Relaxed surfaces of BiAs5Ta6O30 (P1)

Miller indices refer to the conventional cell with roughly a = 6.6 Å, b = 6.6 Å, c = 11.8 Å, alpha = 90.0°, beta = 90.0°, gamma = 90.0°. A slab's termination, or an adsorbate's site, needn't be the most stable one. Unless it was free, the lattice is the bulk crystal's, which may come from another functional.

A (001) slab (5 As, 1 Bi, 30 O and 6 Ta atoms), relaxed in r2SCAN+rVV10 with the first 14 atoms held:
42
Lattice="6.6048 0 0 0.0545 6.6105 0 0 0 28.6099" pbc="T T F"
O 1.43 0.34 12.987
Ta 3.427 6.418 13.18
O 6.519 3.242 13.308
O 3.68 1.76 13.355
O 2.71 4.479 13.448
O 5.165 5.765 13.389
As 3.156 3.077 14.294
Bi 0.311 6.103 14.286
O 6.041 1.068 15.189
O 1.816 2.548 15.158
O 4.508 3.439 15.242
O 3.018 6.416 15.295
Ta 6.424 2.896 15.415
O 0.392 4.787 15.713
O 3.227 6.476 7.347
Ta 3.277 6.471 9.051
O 5.277 6.158 9.189
O 3.562 1.842 9.292
O 2.893 4.493 9.26
O 1.261 0.239 9.37
As 3.197 3.17 10.207
As 6.542 6.491 10.207
O 6.136 1.271 11.138
O 1.782 2.865 11.111
O 0.197 5.073 11.126
O 4.578 3.485 11.161
O 3.449 6.394 11.386
Ta 6.483 3.171 11.53
Ta 3.131 6.405 17.079
O 6.432 2.858 17.214
O 1.2 0.134 17.523
O 3.412 1.696 17.458
O 2.834 4.5 17.485
O 5.042 6.119 17.453
As 3.12 3.087 18.399
As 6.438 6.381 18.403
O 0.173 5.003 19.248
O 1.807 2.732 19.343
O 4.452 3.409 19.325
O 6.061 1.044 19.412
Ta 6.423 3.036 19.561
O 6.425 3.078 21.265

A (001) slab (10 As, 2 Bi, 60 O and 12 Ta atoms), relaxed in r2SCAN+rVV10 with the first 52 atoms held:
84
Lattice="6.6048 0 0 0.0545 6.6105 0 0 0 40.4016" pbc="T T F"
O 6.519 3.242 13.308
O 3.68 1.76 13.355
O 2.71 4.479 13.448
O 5.165 5.765 13.389
As 3.156 3.077 14.294
Bi 0.311 6.103 14.286
O 6.041 1.068 15.189
O 1.816 2.548 15.158
O 4.508 3.439 15.242
O 3.018 6.416 15.295
Ta 6.424 2.896 15.415
O 0.392 4.787 15.713
Ta 3.129 6.388 17.152
O 1.131 0.175 17.326
O 3.449 1.724 17.309
O 6.414 2.882 17.259
O 2.798 4.425 17.278
O 5.083 6.084 17.281
As 3.115 3.082 18.236
As 6.435 6.386 18.237
O 0.174 4.994 19.105
O 6.062 1.079 19.246
O 1.774 2.739 19.184
O 4.466 3.417 19.173
O 3.124 6.34 19.242
Ta 6.415 3.046 19.313
Ta 3.147 6.326 21.084
O 3.427 1.676 21.228
O 6.401 3.058 21.16
O 2.76 4.376 21.222
O 5.115 5.986 21.161
O 1.144 0.075 21.287
As 3.077 3.024 22.164
As 6.416 6.34 22.162
O 5.971 1.077 23.096
O 1.727 2.68 23.104
O 4.416 3.374 23.117
O 0.117 4.987 23.113
O 3.293 6.276 23.136
Ta 6.371 3.024 23.25
O 1.302 0.214 24.779
Ta 3.3 6.292 24.972
O 3.553 1.633 25.147
O 6.392 3.116 25.1
O 2.583 4.353 25.239
O 5.038 5.638 25.181
As 3.029 2.951 26.086
Bi 0.184 5.976 26.077
O 1.688 2.422 26.95
O 5.914 0.942 26.981
O 4.381 3.313 27.034
O 2.891 6.29 27.087
O 3.203 6.473 7.294
Ta 3.266 6.477 8.999
O 5.272 6.186 9.126
O 3.533 1.852 9.247
O 2.89 4.5 9.235
O 1.254 0.236 9.353
As 3.178 3.171 10.179
As 6.523 6.492 10.171
O 6.118 1.274 11.105
O 1.759 2.871 11.085
O 4.553 3.469 11.149
O 0.152 5.057 11.074
O 3.47 6.404 11.309
Ta 6.463 3.168 11.521
O 1.391 0.269 12.898
Ta 3.422 6.416 13.098
Ta 6.302 2.775 27.28
O 0.265 4.696 27.55
Ta 3.008 6.291 28.879
O 6.309 2.727 29.074
O 1.084 0.022 29.346
O 3.281 1.584 29.264
O 2.719 4.388 29.298
O 4.915 6.018 29.275
As 2.999 2.973 30.216
As 6.318 6.267 30.224
O 4.332 3.286 31.143
O 0.049 4.884 31.06
O 5.951 0.922 31.247
O 1.69 2.625 31.168
Ta 6.304 2.918 31.395
O 6.301 2.967 33.1
